Relaxed structures from a DFT study of an O vacancy holding one H in amorphous InGaZnO4

They can include metastable forms and reference structures, such as a clean host or a free molecule. Learned potentials proposed many of the starting structures, and made any amorphous part.

A periodic cell (Ga24HIn24O95Zn24, charge +1), relaxed in r2SCAN:
168
Lattice="12.9318 0 0 0 12.9318 0 0 0 12.9318" pbc="T T T"
O 10.563 7.849 0.007
In 7.781 3.538 0.116
O 11.138 1.621 0.151
Zn 2.68 9.671 0.216
O 0.117 6.196 0.316
O 4.411 8.72 0.268
Zn 11.091 6.06 0.356
In 6.368 7.171 0.392
O 7.941 1.419 0.453
O 1.76 11.631 0.473
O 2.39 1.402 0.621
O 7.776 5.594 0.674
O 5.026 0.972 0.833
Ga 3.261 5.441 0.822
Ga 1.541 3.019 0.853
O 0.991 9.108 0.89
Ga 0.141 10.774 1.011
In 5.589 10.223 1.132
O 4.934 5.848 1.36
In 11.048 3.286 1.525
Ga 0.553 7.486 1.547
Ga 8.657 11.55 1.575
Zn 10.436 8.614 1.75
Zn 2.675 12.779 1.781
O 6.778 8.664 1.905
O 6.825 11.834 1.896
O 0.108 2.866 2.03
O 8.945 3.366 1.982
O 2.495 4.16 2.066
O 10.843 5.35 2.212
O 4.058 11.318 2.312
O 1.955 6.588 2.368
O 9.54 10.173 2.408
In 8.731 5.466 2.508
O 9.615 12.862 2.476
In 8.395 1.514 2.736
O 12.556 11.05 2.734
O 12.207 8.065 2.79
In 5.282 0.163 2.913
Zn 5.322 5.433 3.135
O 9.372 7.445 3.088
O 6.423 1.881 3.186
O 3.13 0.837 3.37
Ga 1.445 4.919 3.418
Zn 10.851 11.674 3.472
In 8.01 8.982 3.55
O 2.334 9.112 3.663
Ga 0.005 2.356 3.838
O 11.123 2.695 3.827
O 7.115 5.041 3.821
Ga 2.865 7.401 3.773
Zn 0.339 9.589 3.793
Ga 3.615 10.453 3.911
Zn 3.296 2.696 3.959
In 11.161 6.569 3.954
O 4.614 7.013 4.072
O 1.501 3.294 4.407
O 4.591 4.042 4.443
O 12.793 5.341 4.353
O 5.215 9.735 4.401
O 0.283 0.706 4.574
In 6.497 3.166 4.795
Ga 2.035 0.267 4.941
O 9.506 5.174 4.921
O 2.273 5.952 4.897
O 8.52 2.262 5.009
O 8.171 10.375 5.019
O 2.611 11.473 5.038
O 5.456 12.583 4.965
Ga 10.048 3.34 5.136
O 7.255 7.594 5.224
Ga 5.437 8.187 5.388
O 10.69 11.974 5.356
Ga 7.741 5.795 5.528
Zn 6.432 11.03 5.598
Zn 4.036 5.582 5.738
O 0.254 9.57 5.692
O 3.089 1.513 5.864
Ga 0.763 5.46 6.004
O 11.333 7.118 5.978
Zn 12.144 12.847 6.207
H 6.575 4.828 6.276
Ga 9.378 11.122 6.386
Zn 1.608 10.707 6.558
In 4.832 0.615 6.663
Zn 8.081 1.259 6.654
O 6.238 2.283 6.719
O 4.561 7.215 6.707
Ga 12.639 8.207 6.724
O 7.78 12.247 6.797
O 10.529 3.551 6.879
O 0.572 3.889 6.925
O 5.997 9.472 6.932
O 1.033 12.59 6.929
In 10.396 5.661 7.146
O 9.622 9.378 7.123
In 7.849 8.433 7.232
In 2.263 2.751 7.279
O 3.458 4.534 7.3
O 8.424 6.233 7.295
O 0.839 6.76 7.279
O 2.533 9.887 7.984
O 11.771 1.033 8.074
In 5.208 3.655 8.119
In 4.288 8.778 8.107
O 10.183 11.644 8.114
In 12.097 3.208 8.345
O 4.056 1.908 8.362
O 5.177 12.423 8.373
O 12.356 8.69 8.463
O 8.548 1.186 8.637
Zn 10.718 9.813 8.722
O 11.486 5.272 8.835
Zn 2.8 5.77 8.778
In 7.2 12.302 8.844
In 0.713 0.127 8.94
Ga 10.245 0.344 8.922
O 1.239 2.279 9.063
Zn 12.767 6.663 9.118
O 7.301 7.808 9.131
Zn 7.799 5.944 9.265
O 3.062 7.526 9.361
O 6.674 4.251 9.484
In 1.258 9.395 9.58
O 0.129 11.195 9.694
Ga 4.443 0.683 9.752
O 3.983 4.412 9.872
Zn 7.542 2.323 9.982
O 5.096 9.326 10.033
O 7.708 10.715 9.979
O 1.26 5.306 10.125
O 11.254 2.918 10.242
O 3.031 12.37 10.152
Ga 6.897 9.103 10.374
O 6.307 0.788 10.459
O 9.265 5.911 10.525
O 10.206 9.312 10.563
In 2.231 3.437 10.674
O 10.247 12.77 10.724
O 0.213 7.816 10.811
Zn 4.119 10.857 10.808
Ga 10.1 4.296 10.883
Ga 5.429 4.7 10.98
O 0.188 0.616 11.094
O 3.589 1.732 11.152
O 8.692 3.11 11.231
In 3.946 7.842 11.243
O 2.61 9.623 11.205
Zn 9.27 10.895 11.153
Zn 11.982 11.884 11.159
Zn 9.221 7.663 11.422
O 5.547 6.439 11.454
Ga 12.164 2.172 11.672
Ga 1.034 6.37 11.651
Zn 11.759 8.898 11.723
In 2.094 0.187 11.869
O 7.514 8.465 11.98
O 0.683 3.212 12.134
O 5.836 3.388 12.21
O 5.334 11.332 12.263
Zn 9.569 0.75 12.425
O 2.67 6.609 12.439
In 6.556 0.031 12.586
O 10.767 4.358 12.589
O 11.841 10.671 12.617
O 3.193 3.864 12.66
O 8.589 11.844 12.69
Ga 4.321 2.347 12.792

A periodic cell (Ga24HIn24O95Zn24, charge +1), relaxed in HSE06:
168
Lattice="12.9318 0 0 0 12.9318 0 0 0 12.9318" pbc="T T T"
O 11.113 1.638 0.126
In 7.746 3.513 0.145
Zn 2.692 9.644 0.197
O 0.127 6.259 0.296
O 4.438 8.716 0.252
Zn 11.122 6.059 0.378
In 6.365 7.157 0.392
O 7.91 1.406 0.479
O 1.78 11.658 0.45
O 2.397 1.427 0.581
O 7.751 5.563 0.693
O 4.993 0.943 0.841
Ga 3.276 5.425 0.777
Ga 1.506 3.012 0.851
O 1.032 9.14 0.949
Ga 0.177 10.8 1.012
In 5.593 10.203 1.161
O 4.922 5.851 1.365
In 11.032 3.274 1.527
Ga 0.56 7.512 1.557
Ga 8.644 11.557 1.579
Zn 10.428 8.613 1.737
Zn 2.765 12.805 1.722
O 6.778 8.648 1.912
O 6.822 11.819 1.922
O 0.072 2.786 2.002
O 8.941 3.353 1.987
O 2.407 4.217 1.994
O 10.84 5.34 2.224
O 4.073 11.31 2.336
O 1.922 6.624 2.422
O 9.525 10.171 2.39
In 8.736 5.458 2.502
O 9.599 12.868 2.474
In 8.395 1.514 2.749
O 12.56 11.066 2.723
O 12.19 8.075 2.778
In 5.306 0.144 2.939
Zn 5.324 5.452 3.14
O 9.366 7.435 3.076
O 6.436 1.857 3.216
O 3.157 0.846 3.359
Ga 1.438 4.953 3.414
Zn 10.843 11.669 3.446
In 8.02 8.973 3.544
O 2.337 9.122 3.72
Ga 0 2.344 3.817
O 11.125 2.698 3.834
O 7.122 5.041 3.81
Ga 2.858 7.411 3.807
Zn 0.338 9.605 3.789
In 11.162 6.581 3.943
Ga 3.612 10.461 3.938
Zn 3.294 2.698 3.998
O 4.606 7.018 4.081
O 1.49 3.305 4.346
O 4.602 4.039 4.434
O 12.795 5.37 4.366
O 5.202 9.732 4.426
O 0.303 0.708 4.564
In 6.504 3.177 4.791
Ga 2.056 0.278 4.89
O 9.507 5.179 4.905
O 2.283 5.936 4.91
O 8.521 2.273 5.019
O 8.166 10.365 5.001
O 5.453 12.575 4.982
Ga 10.048 3.35 5.134
O 2.624 11.497 5.064
O 7.255 7.59 5.225
O 10.673 11.961 5.332
Ga 5.441 8.181 5.393
Ga 7.754 5.796 5.512
Zn 6.433 11.013 5.604
Zn 4.043 5.576 5.749
O 0.235 9.607 5.687
O 3.067 1.514 5.871
O 11.293 7.172 5.949
Ga 0.772 5.462 6.007
Zn 12.148 12.799 6.159
H 6.598 4.804 6.26
Ga 9.372 11.116 6.375
Zn 1.603 10.722 6.574
In 4.816 0.618 6.656
Zn 8.058 1.249 6.651
O 6.22 2.279 6.703
O 4.57 7.212 6.708
Ga 12.616 8.239 6.704
O 7.791 12.234 6.804
O 10.543 3.593 6.862
O 0.601 3.889 6.924
O 5.999 9.451 6.946
O 0.979 12.58 6.962
In 10.404 5.695 7.114
O 9.579 9.39 7.139
O 0.811 6.797 7.233
In 7.838 8.412 7.234
In 2.27 2.745 7.306
O 3.49 4.506 7.306
O 8.429 6.222 7.281
O 2.529 9.855 7.982
O 11.723 1.091 8.103
In 5.213 3.618 8.13
In 4.285 8.764 8.109
O 10.224 11.653 8.085
In 12.083 3.259 8.336
O 4.055 1.887 8.36
O 12.367 8.739 8.445
O 5.189 12.439 8.351
O 8.519 1.163 8.647
Zn 10.7 9.811 8.717
O 11.529 5.324 8.761
Zn 2.855 5.736 8.81
In 7.186 12.286 8.837
In 0.602 0.179 8.926
Ga 10.22 0.337 8.916
O 1.231 2.288 9.066
Zn 12.802 6.702 9.087
O 7.333 7.792 9.134
Zn 7.809 5.919 9.252
O 3.128 7.49 9.358
O 6.667 4.221 9.488
In 1.257 9.45 9.585
O 0.169 11.245 9.738
Ga 4.448 0.666 9.758
O 3.991 4.37 9.873
Zn 7.534 2.3 10.008
O 5.114 9.301 10.028
O 7.698 10.71 9.97
O 1.286 5.317 10.134
O 11.262 2.986 10.246
O 3.116 12.333 10.223
Ga 6.91 9.084 10.367
O 6.295 0.763 10.477
O 9.271 5.881 10.518
O 10.198 9.321 10.565
In 2.223 3.438 10.683
O 10.236 12.764 10.717
O 0.23 7.845 10.785
Ga 10.066 4.277 10.937
Zn 4.166 10.818 10.857
Ga 5.42 4.664 10.992
O 0.179 0.651 11.097
O 3.566 1.735 11.131
In 3.97 7.824 11.235
O 2.628 9.588 11.194
Zn 9.25 10.903 11.151
Zn 11.978 11.909 11.183
O 8.679 3.077 11.277
Zn 9.226 7.647 11.414
O 5.536 6.398 11.473
Ga 1.049 6.406 11.635
Ga 12.153 2.205 11.668
Zn 11.749 8.902 11.717
In 2.08 0.188 11.838
O 7.51 8.426 11.969
O 0.678 3.232 12.133
O 5.829 3.35 12.216
O 5.383 11.296 12.304
Zn 9.546 0.756 12.428
O 2.674 6.627 12.442
In 6.54 0.022 12.608
O 3.223 3.868 12.629
O 10.769 4.36 12.618
O 11.884 10.668 12.618
O 8.582 11.853 12.698
Ga 4.291 2.318 12.781
O 10.561 7.838 12.928

A periodic cell (Ga24HIn24O95Zn24, net moment 1 μB), relaxed in r2SCAN:
168
Lattice="12.9318 0 0 0 12.9318 0 0 0 12.9318" pbc="T T T"
O 10.56 7.854 0.024
In 7.762 3.55 0.114
O 11.135 1.628 0.155
Zn 2.709 9.701 0.223
O 4.433 8.733 0.274
Zn 11.118 6.072 0.368
O 0.135 6.231 0.359
In 6.369 7.17 0.392
O 7.927 1.433 0.469
O 1.78 11.677 0.479
O 2.434 1.454 0.605
O 7.808 5.609 0.649
O 5.024 0.979 0.827
Ga 3.283 5.472 0.804
Ga 1.535 3.043 0.871
O 1.021 9.149 0.902
Ga 0.171 10.812 1.042
In 5.621 10.23 1.133
O 4.958 5.838 1.365
In 11.08 3.282 1.538
Ga 0.597 7.529 1.573
Ga 8.682 11.571 1.568
Zn 2.763 12.82 1.743
Zn 10.479 8.62 1.778
O 6.814 8.672 1.902
O 6.849 11.842 1.904
O 8.977 3.379 1.962
O 2.474 4.218 2.027
O 0.125 2.823 2.054
O 10.898 5.35 2.224
O 4.09 11.339 2.313
O 2.015 6.651 2.368
O 9.567 10.19 2.401
In 8.781 5.486 2.48
O 9.63 12.876 2.487
In 8.415 1.537 2.741
O 12.242 8.082 2.811
O 12.582 11.067 2.769
In 5.329 0.179 2.919
O 9.426 7.448 3.097
O 6.436 1.917 3.188
Zn 5.352 5.479 3.162
O 3.171 0.88 3.353
Ga 1.508 5.008 3.429
Zn 10.856 11.677 3.484
In 8.051 8.979 3.551
O 2.374 9.146 3.662
O 7.163 5.073 3.766
Ga 2.94 7.443 3.783
Zn 0.379 9.604 3.822
Ga 0.052 2.439 3.902
O 11.172 2.745 3.869
Ga 3.646 10.489 3.924
Zn 3.362 2.722 4.012
In 11.236 6.544 3.978
O 4.703 7.106 4.004
O 1.583 3.365 4.398
O 12.9 5.384 4.437
O 5.236 9.768 4.435
O 4.639 4.083 4.493
O 0.319 0.766 4.607
In 6.561 3.2 4.811
Ga 2.073 0.296 4.879
O 9.569 5.176 4.905
O 2.387 5.995 4.877
O 8.568 2.23 4.967
O 8.2 10.386 5.01
O 2.584 11.493 5.018
O 5.441 12.567 4.96
Ga 10.064 3.334 5.168
O 7.295 7.595 5.226
Ga 5.472 8.185 5.381
O 10.718 11.972 5.374
Ga 7.824 5.8 5.495
Zn 6.458 11.035 5.602
O 0.313 9.516 5.717
O 3.091 1.521 5.859
Zn 4.05 5.504 5.872
O 11.26 7.185 5.977
Ga 1.006 5.256 6.106
H 6.844 4.702 6.21
Zn 12.166 12.874 6.213
Ga 9.397 11.117 6.402
In 4.856 0.661 6.647
Zn 8.096 1.249 6.646
Zn 1.609 10.729 6.565
O 6.309 2.219 6.682
O 4.569 7.202 6.691
Ga 12.671 8.129 6.712
O 0.361 3.613 6.758
O 7.797 12.229 6.807
O 10.38 3.541 6.949
O 6.017 9.448 6.942
O 1.027 12.591 6.98
In 10.423 5.67 7.135
O 9.625 9.383 7.147
O 2.795 4.674 7.206
In 7.871 8.411 7.249
In 2.169 2.656 7.313
O 8.452 6.254 7.303
O 0.77 6.643 7.302
In 5.173 3.811 8.012
O 2.554 9.91 7.983
O 11.751 1.014 8.093
In 4.291 8.773 8.095
O 10.197 11.629 8.134
O 4.066 1.991 8.331
In 12.017 3.181 8.342
O 5.167 12.469 8.364
O 12.382 8.658 8.455
O 8.545 1.18 8.651
Zn 10.751 9.801 8.728
Zn 2.596 5.856 8.756
In 7.186 12.325 8.849
Ga 10.228 0.33 8.935
O 11.456 5.257 8.855
In 0.683 0.107 8.979
O 1.21 2.267 9.13
Zn 12.683 6.682 9.171
O 7.315 7.796 9.152
Zn 7.801 5.92 9.266
O 3.007 7.579 9.369
O 6.67 4.239 9.519
In 1.279 9.384 9.582
Ga 4.442 0.749 9.725
O 0.115 11.166 9.733
O 3.937 4.493 9.789
Zn 7.515 2.374 9.959
O 5.096 9.332 10.021
O 7.693 10.728 9.981
O 3.044 12.406 10.148
O 1.19 5.335 10.18
O 11.246 2.907 10.262
Ga 6.899 9.105 10.371
O 6.301 0.807 10.459
O 9.253 5.897 10.556
O 10.208 9.322 10.576
In 2.23 3.485 10.664
O 10.245 12.772 10.739
O 0.193 7.852 10.844
Zn 4.13 10.885 10.791
Ga 10.097 4.286 10.908
Ga 5.387 4.704 10.939
O 0.18 0.601 11.126
O 3.593 1.775 11.133
Zn 9.258 10.907 11.149
In 3.948 7.862 11.239
O 2.627 9.655 11.214
Zn 11.97 11.879 11.197
O 8.715 3.058 11.258
Zn 9.217 7.657 11.44
O 5.52 6.439 11.459
Ga 12.175 2.176 11.684
Ga 1.022 6.413 11.686
Zn 11.748 8.932 11.759
In 2.108 0.225 11.861
O 7.51 8.471 11.982
O 0.695 3.209 12.147
O 5.826 3.405 12.193
O 5.339 11.338 12.264
Zn 9.543 0.819 12.388
O 2.669 6.657 12.446
In 6.555 0.045 12.574
O 3.22 3.915 12.62
O 10.81 4.369 12.595
O 11.841 10.69 12.674
O 8.583 11.864 12.685
Ga 4.314 2.37 12.789

A periodic cell (Ga24HIn24O95Zn24, net moment 1 μB), relaxed in HSE06:
168
Lattice="12.9318 0 0 0 12.9318 0 0 0 12.9318" pbc="T T T"
O 10.569 7.85 0.003
O 11.121 1.648 0.129
In 7.757 3.526 0.144
Zn 2.704 9.671 0.208
O 0.135 6.267 0.307
O 4.443 8.725 0.262
Zn 11.128 6.07 0.381
In 6.373 7.17 0.397
O 7.92 1.418 0.484
O 1.786 11.668 0.461
O 2.408 1.438 0.591
O 7.765 5.58 0.69
O 5.006 0.952 0.845
Ga 3.287 5.434 0.777
Ga 1.514 3.022 0.855
O 1.039 9.15 0.948
Ga 0.182 10.81 1.018
In 5.605 10.216 1.162
O 4.932 5.859 1.369
In 11.042 3.283 1.529
Ga 0.569 7.525 1.563
Ga 8.656 11.572 1.582
Zn 10.439 8.626 1.744
Zn 2.762 12.815 1.738
O 6.787 8.657 1.918
O 6.834 11.828 1.928
O 0.081 2.788 2.005
O 8.951 3.369 1.986
O 2.41 4.236 1.992
O 10.849 5.352 2.226
O 4.079 11.317 2.335
O 1.933 6.642 2.428
O 9.535 10.184 2.395
In 8.743 5.471 2.503
O 9.612 12.881 2.481
In 8.398 1.527 2.748
O 12.569 11.077 2.731
O 12.2 8.088 2.785
In 5.313 0.157 2.939
Zn 5.331 5.458 3.145
O 9.376 7.447 3.08
O 6.437 1.878 3.213
O 3.153 0.849 3.373
Ga 1.451 4.97 3.416
In 8.028 8.986 3.547
Zn 10.854 11.687 3.457
O 2.347 9.134 3.724
Ga 0.011 2.358 3.822
O 11.138 2.718 3.838
O 7.132 5.054 3.808
Ga 2.87 7.424 3.812
Zn 0.348 9.616 3.795
In 11.168 6.59 3.947
Ga 3.625 10.474 3.94
Zn 3.306 2.697 4.023
O 4.618 7.029 4.085
O 1.501 3.322 4.347
O 4.607 4.054 4.444
O 12.806 5.386 4.366
O 5.213 9.74 4.43
O 0.301 0.724 4.578
In 6.51 3.188 4.796
Ga 2.052 0.282 4.916
O 9.517 5.19 4.91
O 2.293 5.952 4.915
O 8.53 2.283 5.017
O 8.178 10.37 5.011
O 5.463 12.583 4.982
Ga 10.055 3.36 5.138
O 2.632 11.502 5.069
O 7.268 7.601 5.229
O 10.686 11.973 5.342
Ga 5.453 8.191 5.398
Ga 7.765 5.807 5.516
Zn 6.445 11.026 5.61
O 0.243 9.609 5.693
Zn 4.05 5.585 5.758
O 3.075 1.528 5.876
Ga 0.781 5.47 6.01
O 11.302 7.177 5.955
Zn 12.144 12.836 6.186
H 6.626 4.821 6.255
Ga 9.385 11.126 6.383
Zn 1.611 10.726 6.576
In 4.827 0.627 6.66
Zn 8.069 1.26 6.654
O 6.232 2.29 6.705
O 4.583 7.221 6.713
Ga 12.624 8.242 6.711
O 7.804 12.241 6.809
O 10.547 3.598 6.869
O 0.601 3.894 6.918
O 6.01 9.46 6.95
O 0.999 12.588 6.954
In 10.414 5.7 7.123
O 9.598 9.397 7.142
O 0.82 6.802 7.24
In 7.852 8.426 7.238
In 2.277 2.759 7.315
O 3.492 4.523 7.317
O 8.443 6.24 7.287
O 2.536 9.862 7.985
O 11.745 1.087 8.091
In 5.222 3.628 8.141
In 4.295 8.776 8.113
O 10.239 11.659 8.091
In 12.094 3.259 8.338
O 4.059 1.898 8.366
O 5.194 12.443 8.356
O 12.374 8.737 8.452
O 8.54 1.179 8.646
Zn 10.716 9.822 8.724
O 11.535 5.326 8.773
Zn 2.86 5.75 8.817
In 7.194 12.305 8.845
In 0.641 0.18 8.929
Ga 10.236 0.346 8.917
O 1.231 2.303 9.075
Zn 12.811 6.704 9.096
O 7.343 7.807 9.139
Zn 7.82 5.935 9.258
O 3.132 7.506 9.365
O 6.682 4.245 9.499
In 1.266 9.454 9.592
O 0.17 11.247 9.733
Ga 4.455 0.677 9.76
O 4 4.386 9.882
Zn 7.543 2.321 9.997
O 5.122 9.315 10.032
O 7.711 10.719 9.969
O 1.289 5.333 10.14
O 11.268 2.983 10.246
O 3.108 12.348 10.211
Ga 6.918 9.099 10.372
O 6.307 0.777 10.478
O 9.284 5.894 10.525
O 10.207 9.33 10.57
In 2.231 3.448 10.686
O 10.247 12.774 10.718
O 0.237 7.856 10.797
Ga 10.078 4.286 10.935
Zn 4.17 10.838 10.852
Ga 5.434 4.681 10.997
O 0.188 0.655 11.104
O 3.578 1.742 11.139
In 3.976 7.84 11.244
O 2.637 9.605 11.202
Zn 9.259 10.917 11.152
Zn 11.988 11.919 11.183
O 8.693 3.083 11.278
Zn 9.234 7.659 11.419
O 5.543 6.416 11.48
Ga 1.054 6.417 11.644
Ga 12.164 2.21 11.67
Zn 11.758 8.915 11.725
In 2.091 0.199 11.845
O 7.519 8.442 11.975
O 0.685 3.243 12.139
O 5.837 3.368 12.225
O 5.39 11.306 12.302
Zn 9.55 0.777 12.418
O 2.681 6.638 12.446
In 6.549 0.035 12.602
O 3.23 3.876 12.632
O 10.784 4.371 12.616
O 11.888 10.682 12.625
O 8.593 11.865 12.701
Ga 4.302 2.328 12.788

A periodic cell (Ga24HIn24O95Zn24, charge -1), relaxed in r2SCAN:
168
Lattice="12.9318 0 0 0 12.9318 0 0 0 12.9318" pbc="T T T"
O 10.55 7.85 0.023
O 11.122 1.631 0.141
In 7.753 3.547 0.108
Zn 2.723 9.715 0.225
O 4.442 8.731 0.269
Zn 11.131 6.074 0.363
O 0.143 6.259 0.378
In 6.36 7.16 0.39
O 7.917 1.431 0.468
O 1.78 11.686 0.479
O 2.439 1.456 0.611
O 7.823 5.611 0.624
O 5.019 0.974 0.836
Ga 3.287 5.474 0.806
Ga 1.535 3.045 0.875
O 1.051 9.16 0.94
Ga 0.179 10.812 1.048
In 5.621 10.228 1.138
O 4.971 5.811 1.356
In 11.091 3.281 1.53
Ga 0.623 7.536 1.605
Ga 8.682 11.571 1.56
Zn 10.483 8.617 1.779
Zn 2.763 12.823 1.752
O 8.986 3.378 1.943
O 6.831 8.673 1.882
O 6.848 11.834 1.909
O 0.122 2.769 2.038
O 2.443 4.245 2.016
O 10.91 5.349 2.211
O 4.082 11.326 2.315
O 2.028 6.67 2.414
O 9.566 10.188 2.395
In 8.786 5.484 2.463
O 9.642 12.868 2.474
In 8.435 1.535 2.739
O 12.24 8.089 2.815
O 12.586 11.066 2.772
In 5.333 0.172 2.932
O 9.426 7.444 3.085
O 6.458 1.899 3.182
Zn 5.328 5.473 3.18
O 3.171 0.862 3.369
Ga 1.545 5.017 3.469
In 8.046 8.967 3.546
Zn 10.856 11.671 3.483
O 7.167 5.092 3.745
O 2.376 9.132 3.738
Zn 0.39 9.605 3.83
Ga 0.062 2.424 3.897
O 11.19 2.757 3.857
O 4.748 7.165 3.918
Ga 2.963 7.426 3.855
Ga 3.65 10.485 3.938
Zn 3.376 2.704 4.023
In 11.246 6.535 3.973
O 1.591 3.345 4.374
O 4.66 4.052 4.448
O 5.263 9.791 4.421
O 0.002 5.422 4.461
O 0.311 0.747 4.6
In 6.576 3.188 4.806
Ga 2.064 0.291 4.906
O 8.614 2.189 4.927
O 9.614 5.172 4.861
O 2.46 5.947 4.904
O 8.206 10.363 5.01
O 2.582 11.488 5.03
O 5.431 12.561 4.971
Ga 10.073 3.328 5.159
O 7.286 7.564 5.233
Ga 5.463 8.188 5.35
O 10.71 11.971 5.372
Ga 7.873 5.773 5.465
Zn 6.465 11.034 5.607
O 0.249 9.555 5.724
O 3.076 1.527 5.874
Zn 4.073 5.43 6.045
O 11.175 7.228 5.955
H 7.233 4.468 6.162
Ga 0.996 5.257 6.155
Zn 12.159 12.872 6.215
Ga 9.401 11.103 6.406
Zn 8.119 1.217 6.613
O 6.367 2.149 6.649
O 4.41 7.314 6.602
Zn 1.587 10.721 6.564
In 4.856 0.685 6.654
O 0.316 3.551 6.707
Ga 12.58 8.169 6.707
O 7.811 12.202 6.81
O 10.355 3.548 6.945
O 6.026 9.443 6.938
O 1.02 12.589 6.977
In 10.431 5.675 7.132
In 7.868 8.397 7.237
O 9.618 9.381 7.166
In 2.186 2.691 7.335
O 2.576 4.749 7.253
O 8.455 6.257 7.298
O 0.647 6.68 7.275
In 5.251 3.916 7.906
O 2.537 9.949 8.004
O 11.75 1.006 8.093
In 4.269 8.804 8.076
O 10.212 11.629 8.133
O 4.097 2.03 8.324
In 12.009 3.172 8.321
O 5.162 12.472 8.366
O 12.355 8.686 8.467
O 8.549 1.171 8.648
Zn 10.734 9.811 8.75
Zn 2.642 5.846 8.839
In 7.179 12.334 8.846
Ga 10.228 0.327 8.937
O 11.449 5.25 8.858
In 0.696 0.111 8.98
O 1.213 2.267 9.139
O 7.312 7.788 9.147
Zn 12.701 6.673 9.157
Zn 7.796 5.909 9.261
O 2.993 7.603 9.374
O 6.686 4.229 9.548
In 1.264 9.391 9.589
Ga 4.44 0.782 9.709
O 0.115 11.18 9.749
O 3.906 4.503 9.816
Zn 7.512 2.384 9.948
O 5.091 9.342 10.008
O 7.686 10.73 9.973
O 3.037 12.425 10.136
O 11.248 2.898 10.249
O 1.167 5.35 10.206
Ga 6.894 9.103 10.356
O 6.303 0.81 10.461
O 9.247 5.885 10.559
O 10.187 9.323 10.591
In 2.225 3.488 10.674
O 10.239 12.77 10.742
O 0.187 7.866 10.85
Zn 4.125 10.901 10.772
Ga 10.103 4.278 10.901
Ga 5.379 4.695 10.926
O 0.181 0.605 11.133
O 3.595 1.776 11.142
In 3.951 7.872 11.237
O 2.626 9.669 11.219
Zn 9.242 10.911 11.154
Zn 11.968 11.89 11.21
O 8.738 3.022 11.27
Zn 9.2 7.643 11.447
O 5.511 6.436 11.453
Ga 12.175 2.18 11.68
Ga 1.019 6.434 11.702
Zn 11.733 8.932 11.759
In 2.113 0.232 11.862
O 7.496 8.468 11.972
O 0.694 3.208 12.15
O 5.818 3.405 12.198
Zn 9.517 0.865 12.347
O 5.322 11.34 12.266
O 2.671 6.669 12.455
In 6.544 0.046 12.571
O 3.213 3.91 12.634
O 10.843 4.372 12.578
O 11.851 10.684 12.678
O 8.564 11.866 12.681
Ga 4.312 2.37 12.799
